Relaxed structures: SrMgPd5P2

One point defect at a time was put into SrMgPd5P2: Mg-on-P antisite; Mg-on-Sr antisite; Mg interstitial. The perfect cell has 36 atoms. Its lattice was held, and the atoms relaxed.

SrMgPd5P2 (P4/mmm), relaxed in r2SCAN (VASP):
{"group": "P4/mmm", "cell": {"a": 4.162, "c": 8.48}, "sites": [["Mg", "1b", 0, 0, 0.5], ["P", "2h", 0.5, 0.5, 0.1331], ["Pd", "1d", 0.5, 0.5, 0.5], ["Pd", "4i", 0, 0.5, 0.2805], ["Sr", "1a", 0, 0, 0]]}

SrMgPd5P2 (P4/mmm), relaxed in PBEsol (VASP):
{"group": "P4/mmm", "cell": {"a": 4.119, "c": 8.457}, "sites": [["Mg", "1b", 0, 0, 0.5], ["P", "2h", 0.5, 0.5, 0.1345], ["Pd", "1d", 0.5, 0.5, 0.5], ["Pd", "4i", 0, 0.5, 0.2795], ["Sr", "1a", 0, 0, 0]]}

A neutral Mg-on-P antisite in SrMgPd5P2 (P4/mmm), 36-atom cell, relaxed in r2SCAN (VASP):
{"group": "I4mm", "cell": {"a": 8.325, "c": 16.96}, "sites": [["Mg", "2a", 0, 0, 0.3235], ["Mg", "8c", 0.25, 0.25, 0.4999], ["P", "2a", 0, 0, 0.1722], ["P", "2a", 0, 0, 0.6828], ["P", "2a", 0, 0, 0.8156], ["P", "4b", 0, 0.5, 0.1808], ["P", "4b", 0, 0.5, 0.3161], ["Pd", "2a", 0, 0, 0.0014], ["Pd", "2a", 0, 0, 0.4952], ["Pd", "4b", 0, 0.5, 0.0032], ["Pd", "8d", 0, 0.2471, 0.6096], ["Pd", "8d", 0, 0.248, 0.8904], ["Pd", "8d", 0, 0.2537, 0.1081], ["Pd", "8d", 0, 0.2621, 0.3948], ["Sr", "8c", 0.2487, 0.2487, 0.7495]]}

A neutral Mg-on-P antisite in SrMgPd5P2 (P4/mmm), 36-atom cell, relaxed in PBEsol (VASP):
{"group": "I4mm", "cell": {"a": 8.239, "c": 16.913}, "sites": [["Mg", "2a", 0, 0, 0.3203], ["Mg", "8c", 0.25, 0.25, 0], ["P", "2a", 0, 0, 0.1704], ["P", "2a", 0, 0, 0.6824], ["P", "2a", 0, 0, 0.8162], ["P", "4b", 0, 0.5, 0.181], ["P", "4b", 0, 0.5, 0.3173], ["Pd", "2a", 0, 0, 0.0013], ["Pd", "2a", 0, 0, 0.496], ["Pd", "4b", 0, 0.5, 0.0027], ["Pd", "8d", 0, 0.2476, 0.6101], ["Pd", "8d", 0, 0.2481, 0.8901], ["Pd", "8d", 0, 0.2543, 0.1083], ["Pd", "8d", 0, 0.2607, 0.3947], ["Sr", "8c", 0.2484, 0.2484, 0.7496]]}

A neutral Mg-on-Sr antisite in SrMgPd5P2 (P4/mmm), 36-atom cell, relaxed in r2SCAN (VASP):
{"group": "I4/mmm", "cell": {"a": 8.325, "c": 16.96}, "sites": [["Mg", "2a", 0, 0, 0], ["Mg", "4d", 0, 0.5, 0.25], ["Mg", "4e", 0, 0, 0.251], ["P", "16m", 0.2492, 0.2492, 0.066], ["Pd", "8f", 0.25, 0.25, 0.25], ["Pd", "16n", 0, 0.2427, 0.1362], ["Pd", "16n", 0, 0.2515, 0.3605], ["Sr", "2b", 0, 0, 0.5], ["Sr", "4c", 0, 0.5, 0]]}

A neutral Mg-on-Sr antisite in SrMgPd5P2 (P4/mmm), 36-atom cell, relaxed in PBEsol (VASP):
{"group": "I4/mmm", "cell": {"a": 8.239, "c": 16.913}, "sites": [["Mg", "2a", 0, 0, 0], ["Mg", "4d", 0, 0.5, 0.25], ["Mg", "4e", 0, 0, 0.2508], ["P", "16m", 0.2499, 0.2499, 0.0666], ["Pd", "8f", 0.25, 0.25, 0.25], ["Pd", "16n", 0, 0.2434, 0.136], ["Pd", "16n", 0, 0.2515, 0.3609], ["Sr", "2b", 0, 0, 0.5], ["Sr", "4c", 0, 0.5, 0]]}

A neutral Mg interstitial in SrMgPd5P2 (P4/mmm), 36-atom cell, relaxed in r2SCAN (VASP):
{"group": "Immm", "cell": {"a": 8.325, "b": 8.325, "c": 16.96}, "sites": [["Mg", "2a", 0, 0, 0], ["Mg", "2c", 0, 0, 0.5], ["Mg", "2d", 0, 0.5, 0], ["Mg", "4h", 0, 0.3574, 0.5], ["P", "16o", 0.2481, 0.2486, 0.1842], ["Pd", "8l", 0, 0.2173, 0.3771], ["Pd", "8l", 0, 0.2494, 0.1116], ["Pd", "8m", 0.2349, 0.5, 0.3983], ["Pd", "8m", 0.2416, 0.5, 0.1143], ["Pd", "8n", 0.2339, 0.2685, 0], ["Sr", "4i", 0, 0, 0.2398], ["Sr", "4j", 0, 0.5, 0.253]]}

A neutral Mg interstitial in SrMgPd5P2 (P4/mmm), 36-atom cell, relaxed in PBEsol (VASP):
{"group": "Immm", "cell": {"a": 8.239, "b": 8.239, "c": 16.913}, "sites": [["Mg", "2a", 0, 0, 0], ["Mg", "2c", 0, 0, 0.5], ["Mg", "2d", 0, 0.5, 0], ["Mg", "4h", 0, 0.3579, 0.5], ["P", "16o", 0.2477, 0.2479, 0.1838], ["Pd", "8l", 0, 0.2177, 0.3768], ["Pd", "8l", 0, 0.2487, 0.1119], ["Pd", "8m", 0.235, 0.5, 0.3971], ["Pd", "8m", 0.2413, 0.5, 0.1145], ["Pd", "8n", 0.2328, 0.2681, 0], ["Sr", "4i", 0, 0, 0.2404], ["Sr", "4j", 0, 0.5, 0.2525]]}
